Relaxed structures from a DFT study of HF adsorbed on bare Ta(110)

They can include metastable forms and reference structures, such as a clean host or a free molecule. Learned potentials proposed many of the starting structures, and made any amorphous part.

A slab (FHTa64), relaxed in r2SCAN+rVV10 with the first 32 atoms held:
66
Lattice="11.4097 0 0 -3.8032 10.7572 0 0 0 24" pbc="T T F"
Ta 0.951 1.345 5
Ta 3.803 1.345 5
Ta 6.656 1.345 5
Ta 9.508 1.345 5
Ta 0 4.034 5
Ta 2.852 4.034 5
Ta 5.705 4.034 5
Ta 8.557 4.034 5
Ta -0.951 6.723 5
Ta 1.902 6.723 5
Ta 4.754 6.723 5
Ta 7.606 6.723 5
Ta -1.902 9.412 5
Ta 0.951 9.412 5
Ta 3.803 9.412 5
Ta 6.656 9.412 5
Ta 0 0 7.329
Ta 2.852 0 7.329
Ta 5.705 0 7.329
Ta 8.557 0 7.329
Ta -0.951 2.689 7.329
Ta 1.902 2.689 7.329
Ta 4.754 2.689 7.329
Ta 7.606 2.689 7.329
Ta -1.902 5.379 7.329
Ta 0.951 5.379 7.329
Ta 3.803 5.379 7.329
Ta 6.656 5.379 7.329
Ta -2.852 8.068 7.329
Ta 0 8.068 7.329
Ta 2.852 8.068 7.329
Ta 5.705 8.068 7.329
Ta 0.95 1.345 9.647
Ta 6.656 1.346 9.645
Ta 9.508 1.345 9.644
Ta 0 4.033 9.644
Ta 2.851 4.033 9.649
Ta 5.702 4.039 9.649
Ta 8.556 4.035 9.649
Ta -0.952 6.722 9.645
Ta 7.6 6.725 9.649
Ta 0.958 9.408 9.649
Ta 6.656 9.414 9.649
Ta 3.806 1.339 9.652
Ta 1.91 6.727 9.658
Ta 4.75 6.726 9.653
Ta -1.896 9.412 9.652
Ta 3.802 9.404 9.658
Ta 0.007 0.004 11.887
Ta 2.852 0 11.901
Ta 5.686 0.017 11.872
Ta 8.559 0.002 11.859
Ta -0.952 2.69 11.879
Ta 1.9 2.681 11.887
Ta 4.76 2.692 11.885
Ta 7.604 2.69 11.889
Ta -1.903 5.381 11.889
Ta 0.95 5.377 11.859
Ta 3.804 5.374 11.881
Ta 6.669 5.369 11.887
Ta -0.022 8.08 11.872
Ta 5.71 8.069 11.881
Ta 8.557 8.062 11.885
Ta 2.87 8.056 12.015
H 1.67 8.911 14.054
F 2.433 8.368 14.316

A slab (FHTa64), relaxed in r2SCAN+rVV10 with the first 32 atoms held:
66
Lattice="11.4097 0 0 -3.8032 10.7572 0 0 0 24" pbc="T T F"
Ta 0.951 1.345 5
Ta 3.803 1.345 5
Ta 6.656 1.345 5
Ta 9.508 1.345 5
Ta 0 4.034 5
Ta 2.852 4.034 5
Ta 5.705 4.034 5
Ta 8.557 4.034 5
Ta -0.951 6.723 5
Ta 1.902 6.723 5
Ta 4.754 6.723 5
Ta 7.606 6.723 5
Ta -1.902 9.412 5
Ta 0.951 9.412 5
Ta 3.803 9.412 5
Ta 6.656 9.412 5
Ta 0 0 7.329
Ta 2.852 0 7.329
Ta 5.705 0 7.329
Ta 8.557 0 7.329
Ta -0.951 2.689 7.329
Ta 1.902 2.689 7.329
Ta 4.754 2.689 7.329
Ta 7.606 2.689 7.329
Ta -1.902 5.379 7.329
Ta 0.951 5.379 7.329
Ta 3.803 5.379 7.329
Ta 6.656 5.379 7.329
Ta -2.852 8.068 7.329
Ta 0 8.068 7.329
Ta 2.852 8.068 7.329
Ta 5.705 8.068 7.329
Ta 3.808 1.339 9.648
Ta 6.658 1.34 9.649
Ta -0.005 4.034 9.645
Ta 2.843 4.033 9.638
Ta 5.693 4.039 9.643
Ta -0.946 6.72 9.648
Ta 4.75 6.729 9.64
Ta 7.605 6.726 9.645
Ta -1.888 9.403 9.649
Ta 0.967 9.406 9.647
Ta 3.812 9.414 9.642
Ta 6.669 9.405 9.642
Ta 0.956 1.337 9.666
Ta 9.51 1.342 9.684
Ta 8.552 4.037 9.65
Ta 1.903 6.721 9.653
Ta 1.912 2.661 11.912
Ta 4.729 2.704 11.881
Ta 7.522 2.731 11.857
Ta 10.417 2.735 11.922
Ta 0.928 5.346 11.878
Ta 3.781 5.375 11.871
Ta 6.627 5.401 11.881
Ta 9.493 5.384 11.892
Ta 0.048 8.035 11.889
Ta -2.822 8.053 11.895
Ta 2.873 8.088 11.88
Ta 5.73 8.067 11.866
Ta -3.726 10.711 11.928
Ta -0.914 10.718 11.886
Ta 4.764 10.739 11.939
Ta 1.944 10.755 11.897
H 1.526 0.948 12.985
F 10.058 1.003 13.277

A slab (FHTa64), relaxed in rev-vdW-DF2 with the first 32 atoms held:
66
Lattice="11.4314 0 0 -3.8105 10.7776 0 0 0 24.0456" pbc="T T F"
Ta 0.953 1.348 5.009
Ta 3.81 1.348 5.009
Ta 6.669 1.348 5.009
Ta 9.526 1.348 5.009
Ta 0 4.042 5.009
Ta 2.857 4.042 5.009
Ta 5.716 4.042 5.009
Ta 8.573 4.042 5.009
Ta -0.953 6.736 5.009
Ta 1.906 6.736 5.009
Ta 4.763 6.736 5.009
Ta 7.621 6.736 5.009
Ta -1.906 9.43 5.009
Ta 0.953 9.43 5.009
Ta 3.81 9.43 5.009
Ta 6.669 9.43 5.009
Ta 0 0 7.343
Ta 2.857 0 7.343
Ta 5.716 0 7.343
Ta 8.573 0 7.343
Ta -0.953 2.694 7.343
Ta 1.906 2.694 7.343
Ta 4.763 2.694 7.343
Ta 7.621 2.694 7.343
Ta -1.906 5.389 7.343
Ta 0.953 5.389 7.343
Ta 3.81 5.389 7.343
Ta 6.669 5.389 7.343
Ta -2.857 8.083 7.343
Ta 0 8.083 7.343
Ta 2.857 8.083 7.343
Ta 5.716 8.083 7.343
Ta 0.954 1.347 9.667
Ta 3.813 1.344 9.668
Ta 6.67 1.349 9.665
Ta 9.528 1.349 9.663
Ta 0.001 4.043 9.663
Ta 2.857 4.042 9.665
Ta 5.713 4.047 9.67
Ta 8.573 4.043 9.667
Ta -0.952 6.735 9.665
Ta 1.907 6.739 9.668
Ta 4.756 6.741 9.672
Ta 7.617 6.738 9.668
Ta -1.899 9.429 9.67
Ta 0.96 9.425 9.672
Ta 3.805 9.422 9.68
Ta 6.669 9.432 9.665
Ta 0.002 0.008 11.907
Ta 2.854 0.006 11.903
Ta 5.726 0.013 11.893
Ta 8.573 -0.001 11.894
Ta -0.951 2.697 11.898
Ta 1.904 2.691 11.904
Ta 4.764 2.694 11.902
Ta 7.628 2.699 11.907
Ta 0.959 5.398 11.89
Ta 3.809 5.379 11.893
Ta 6.676 5.387 11.903
Ta 9.524 5.386 11.904
Ta -2.858 8.084 11.902
Ta -0.008 8.079 11.893
Ta 5.725 8.097 11.893
Ta 2.851 8.073 12.015
H 3.647 9.192 14.073
F 3.102 8.427 14.377

A slab (FHTa64), relaxed in vdW-DF2 with the first 32 atoms held:
66
Lattice="11.7143 0 0 -3.9048 11.0444 0 0 0 24.6408" pbc="T T F"
Ta 0.976 1.381 5.133
Ta 3.905 1.381 5.133
Ta 6.834 1.381 5.133
Ta 9.762 1.381 5.133
Ta 0 4.142 5.133
Ta 2.928 4.142 5.133
Ta 5.857 4.142 5.133
Ta 8.786 4.142 5.133
Ta -0.976 6.902 5.133
Ta 1.953 6.902 5.133
Ta 4.881 6.902 5.133
Ta 7.809 6.902 5.133
Ta -1.953 9.663 5.133
Ta 0.976 9.663 5.133
Ta 3.905 9.663 5.133
Ta 6.834 9.663 5.133
Ta 0 0 7.525
Ta 2.928 0 7.525
Ta 5.857 0 7.525
Ta 8.786 0 7.525
Ta -0.976 2.761 7.525
Ta 1.953 2.761 7.525
Ta 4.881 2.761 7.525
Ta 7.809 2.761 7.525
Ta -1.953 5.523 7.525
Ta 0.976 5.523 7.525
Ta 3.905 5.523 7.525
Ta 6.834 5.523 7.525
Ta -2.928 8.283 7.525
Ta 0 8.283 7.525
Ta 2.928 8.283 7.525
Ta 5.857 8.283 7.525
Ta 0.977 1.38 9.905
Ta 3.907 1.379 9.906
Ta 6.835 1.382 9.904
Ta 9.763 1.382 9.903
Ta 0 4.142 9.903
Ta 2.927 4.141 9.904
Ta 5.855 4.145 9.907
Ta 8.785 4.142 9.905
Ta -0.976 6.901 9.904
Ta 1.955 6.907 9.909
Ta 4.875 6.906 9.909
Ta 7.807 6.904 9.906
Ta -1.948 9.663 9.908
Ta 0.981 9.66 9.909
Ta 3.899 9.656 9.916
Ta 6.834 9.666 9.904
Ta 0.001 0.007 12.195
Ta 2.926 0.005 12.192
Ta 5.866 0.015 12.182
Ta -0.975 2.762 12.188
Ta 1.95 2.756 12.193
Ta 4.881 2.761 12.193
Ta 7.816 2.765 12.195
Ta 0.981 5.529 12.181
Ta 3.904 5.512 12.184
Ta 6.838 5.521 12.192
Ta 9.759 5.518 12.193
Ta -2.928 8.283 12.193
Ta -0.01 8.279 12.183
Ta 5.868 8.296 12.182
Ta 4.88 11.042 12.188
Ta 2.925 8.277 12.27
H 3.705 9.365 14.628
F 3.161 8.607 14.87

A slab (FHTa64), relaxed in RPBE with the first 32 atoms held:
66
Lattice="11.5683 0 0 -3.8561 10.9067 0 0 0 24.3336" pbc="T T F"
Ta 0.964 1.364 5.069
Ta 3.856 1.364 5.069
Ta 6.748 1.364 5.069
Ta 9.64 1.364 5.069
Ta 0 4.09 5.069
Ta 2.892 4.09 5.069
Ta 5.784 4.09 5.069
Ta 8.676 4.09 5.069
Ta -0.964 6.816 5.069
Ta 1.928 6.816 5.069
Ta 4.82 6.816 5.069
Ta 7.712 6.816 5.069
Ta -1.928 9.543 5.069
Ta 0.964 9.543 5.069
Ta 3.856 9.543 5.069
Ta 6.748 9.543 5.069
Ta 0 0 7.431
Ta 2.892 0 7.431
Ta 5.784 0 7.431
Ta 8.676 0 7.431
Ta -0.964 2.726 7.431
Ta 1.928 2.726 7.431
Ta 4.82 2.726 7.431
Ta 7.712 2.726 7.431
Ta -1.928 5.454 7.431
Ta 0.964 5.454 7.431
Ta 3.856 5.454 7.431
Ta 6.748 5.454 7.431
Ta -2.892 8.18 7.431
Ta 0 8.18 7.431
Ta 2.892 8.18 7.431
Ta 5.784 8.18 7.431
Ta 0.965 1.363 9.783
Ta 3.858 1.362 9.784
Ta 6.75 1.364 9.782
Ta 9.641 1.365 9.779
Ta 0 4.09 9.78
Ta 2.891 4.09 9.782
Ta 5.782 4.093 9.785
Ta 8.676 4.091 9.783
Ta -0.964 6.815 9.782
Ta 1.931 6.821 9.79
Ta 4.816 6.819 9.788
Ta 7.71 6.818 9.784
Ta -1.924 9.542 9.786
Ta 0.968 9.54 9.788
Ta 3.851 9.537 9.793
Ta 6.748 9.546 9.782
Ta 0.001 0.007 12.04
Ta 2.889 0.004 12.037
Ta 5.794 0.011 12.03
Ta -0.964 2.727 12.034
Ta 1.927 2.723 12.039
Ta 4.821 2.726 12.038
Ta 7.719 2.73 12.04
Ta 3.855 5.441 12.029
Ta 0.966 5.457 12.027
Ta 6.753 5.452 12.037
Ta 9.637 5.45 12.039
Ta -2.893 8.18 12.038
Ta -0.01 8.175 12.03
Ta 5.791 8.193 12.03
Ta 4.819 10.905 12.033
Ta 2.891 8.178 12.113
H 3.666 9.259 14.404
F 3.154 8.537 14.781

A slab (FHTa64), relaxed in rev-vdW-DF2 with the first 32 atoms held:
66
Lattice="11.4314 0 0 -3.8105 10.7776 0 0 0 24.0456" pbc="T T F"
Ta 0.953 1.348 5.009
Ta 3.81 1.348 5.009
Ta 6.669 1.348 5.009
Ta 9.526 1.348 5.009
Ta 0 4.042 5.009
Ta 2.857 4.042 5.009
Ta 5.716 4.042 5.009
Ta 8.573 4.042 5.009
Ta -0.953 6.736 5.009
Ta 1.906 6.736 5.009
Ta 4.763 6.736 5.009
Ta 7.621 6.736 5.009
Ta -1.906 9.43 5.009
Ta 0.953 9.43 5.009
Ta 3.81 9.43 5.009
Ta 6.669 9.43 5.009
Ta 0 0 7.343
Ta 2.857 0 7.343
Ta 5.716 0 7.343
Ta 8.573 0 7.343
Ta -0.953 2.694 7.343
Ta 1.906 2.694 7.343
Ta 4.763 2.694 7.343
Ta 7.621 2.694 7.343
Ta -1.906 5.389 7.343
Ta 0.953 5.389 7.343
Ta 3.81 5.389 7.343
Ta 6.669 5.389 7.343
Ta -2.857 8.083 7.343
Ta 0 8.083 7.343
Ta 2.857 8.083 7.343
Ta 5.716 8.083 7.343
Ta 0.955 1.339 9.685
Ta 3.814 1.342 9.667
Ta 6.671 1.342 9.668
Ta 9.527 1.345 9.709
Ta -0.006 4.042 9.665
Ta 2.847 4.041 9.655
Ta 5.704 4.046 9.662
Ta 8.569 4.045 9.67
Ta -0.95 6.734 9.665
Ta 1.905 6.734 9.667
Ta 4.759 6.742 9.658
Ta 7.619 6.74 9.664
Ta -1.893 9.422 9.668
Ta 0.967 9.425 9.665
Ta 3.818 9.433 9.658
Ta 6.68 9.425 9.66
Ta 5.753 -0.001 11.914
Ta 1.903 2.671 11.929
Ta 4.734 2.708 11.901
Ta 7.536 2.737 11.877
Ta 10.434 2.746 11.947
Ta 0.931 5.362 11.894
Ta 3.787 5.383 11.887
Ta 6.636 5.415 11.899
Ta 9.509 5.397 11.909
Ta -2.831 8.072 11.912
Ta 0.041 8.055 11.907
Ta 2.877 8.103 11.895
Ta 5.74 8.091 11.884
Ta -3.739 10.736 11.948
Ta -0.914 10.74 11.904
Ta 4.759 10.762 11.959
H 1.527 0.952 13.006
F 10.079 1.001 13.326

A slab (FHTa64), relaxed in vdW-DF2 with the first 32 atoms held:
66
Lattice="11.7143 0 0 -3.9048 11.0444 0 0 0 24.6408" pbc="T T F"
Ta 0.976 1.381 5.133
Ta 3.905 1.381 5.133
Ta 6.834 1.381 5.133
Ta 9.762 1.381 5.133
Ta 0 4.142 5.133
Ta 2.928 4.142 5.133
Ta 5.857 4.142 5.133
Ta 8.786 4.142 5.133
Ta -0.976 6.902 5.133
Ta 1.953 6.902 5.133
Ta 4.881 6.902 5.133
Ta 7.809 6.902 5.133
Ta -1.953 9.663 5.133
Ta 0.976 9.663 5.133
Ta 3.905 9.663 5.133
Ta 6.834 9.663 5.133
Ta 0 0 7.525
Ta 2.928 0 7.525
Ta 5.857 0 7.525
Ta 8.786 0 7.525
Ta -0.976 2.761 7.525
Ta 1.953 2.761 7.525
Ta 4.881 2.761 7.525
Ta 7.809 2.761 7.525
Ta -1.953 5.523 7.525
Ta 0.976 5.523 7.525
Ta 3.905 5.523 7.525
Ta 6.834 5.523 7.525
Ta -2.928 8.283 7.525
Ta 0 8.283 7.525
Ta 2.928 8.283 7.525
Ta 5.857 8.283 7.525
Ta 0.979 1.372 9.924
Ta 3.909 1.375 9.903
Ta 6.836 1.375 9.905
Ta 9.763 1.379 9.946
Ta -0.006 4.143 9.902
Ta 2.918 4.14 9.894
Ta 5.846 4.146 9.9
Ta 8.782 4.145 9.908
Ta -0.972 6.9 9.903
Ta 1.953 6.901 9.909
Ta 4.877 6.909 9.898
Ta 7.807 6.906 9.901
Ta -1.94 9.656 9.906
Ta 0.992 9.658 9.904
Ta 3.912 9.666 9.898
Ta 6.847 9.658 9.899
Ta 5.898 -0.001 12.203
Ta 1.957 2.735 12.221
Ta 4.852 2.777 12.188
Ta 7.721 2.804 12.165
Ta 10.689 2.83 12.232
Ta 0.952 5.487 12.185
Ta 3.879 5.515 12.177
Ta 6.798 5.548 12.188
Ta 9.745 5.528 12.198
Ta -2.9 8.271 12.201
Ta 0.047 8.253 12.193
Ta 2.951 8.305 12.185
Ta 5.886 8.291 12.173
Ta -3.811 10.986 12.238
Ta -0.931 11.001 12.191
Ta 4.872 11.024 12.246
H 1.581 0.966 13.287
F 10.356 1.021 13.631

A slab (FHTa64), relaxed in RPBE with the first 32 atoms held:
66
Lattice="11.5683 0 0 -3.8561 10.9067 0 0 0 24.3336" pbc="T T F"
Ta 0.964 1.364 5.069
Ta 3.856 1.364 5.069
Ta 6.748 1.364 5.069
Ta 9.64 1.364 5.069
Ta 0 4.09 5.069
Ta 2.892 4.09 5.069
Ta 5.784 4.09 5.069
Ta 8.676 4.09 5.069
Ta -0.964 6.816 5.069
Ta 1.928 6.816 5.069
Ta 4.82 6.816 5.069
Ta 7.712 6.816 5.069
Ta -1.928 9.543 5.069
Ta 0.964 9.543 5.069
Ta 3.856 9.543 5.069
Ta 6.748 9.543 5.069
Ta 0 0 7.431
Ta 2.892 0 7.431
Ta 5.784 0 7.431
Ta 8.676 0 7.431
Ta -0.964 2.726 7.431
Ta 1.928 2.726 7.431
Ta 4.82 2.726 7.431
Ta 7.712 2.726 7.431
Ta -1.928 5.454 7.431
Ta 0.964 5.454 7.431
Ta 3.856 5.454 7.431
Ta 6.748 5.454 7.431
Ta -2.892 8.18 7.431
Ta 0 8.18 7.431
Ta 2.892 8.18 7.431
Ta 5.784 8.18 7.431
Ta 0.967 1.357 9.797
Ta 3.859 1.358 9.781
Ta 6.75 1.359 9.782
Ta 9.642 1.361 9.824
Ta -0.006 4.089 9.78
Ta 2.882 4.089 9.772
Ta 5.773 4.094 9.779
Ta 8.672 4.093 9.785
Ta -0.96 6.814 9.782
Ta 1.928 6.815 9.787
Ta 4.817 6.822 9.775
Ta 7.71 6.821 9.78
Ta -1.917 9.536 9.782
Ta 0.979 9.537 9.781
Ta 3.864 9.546 9.775
Ta 6.76 9.539 9.777
Ta 5.822 -0.001 12.047
Ta 4.793 2.74 12.036
Ta 7.625 2.769 12.008
Ta 0.938 5.421 12.03
Ta 3.833 5.446 12.024
Ta 6.718 5.478 12.035
Ta 9.625 5.46 12.043
Ta -2.865 8.174 12.045
Ta 0.044 8.151 12.04
Ta 2.913 8.204 12.032
Ta 5.81 8.183 12.019
Ta -0.933 10.871 12.036
Ta 1.933 2.699 12.062
Ta 10.56 2.782 12.08
Ta -3.78 10.868 12.083
Ta 4.815 10.889 12.093
H 1.556 0.958 13.14
F 10.218 1.008 13.493
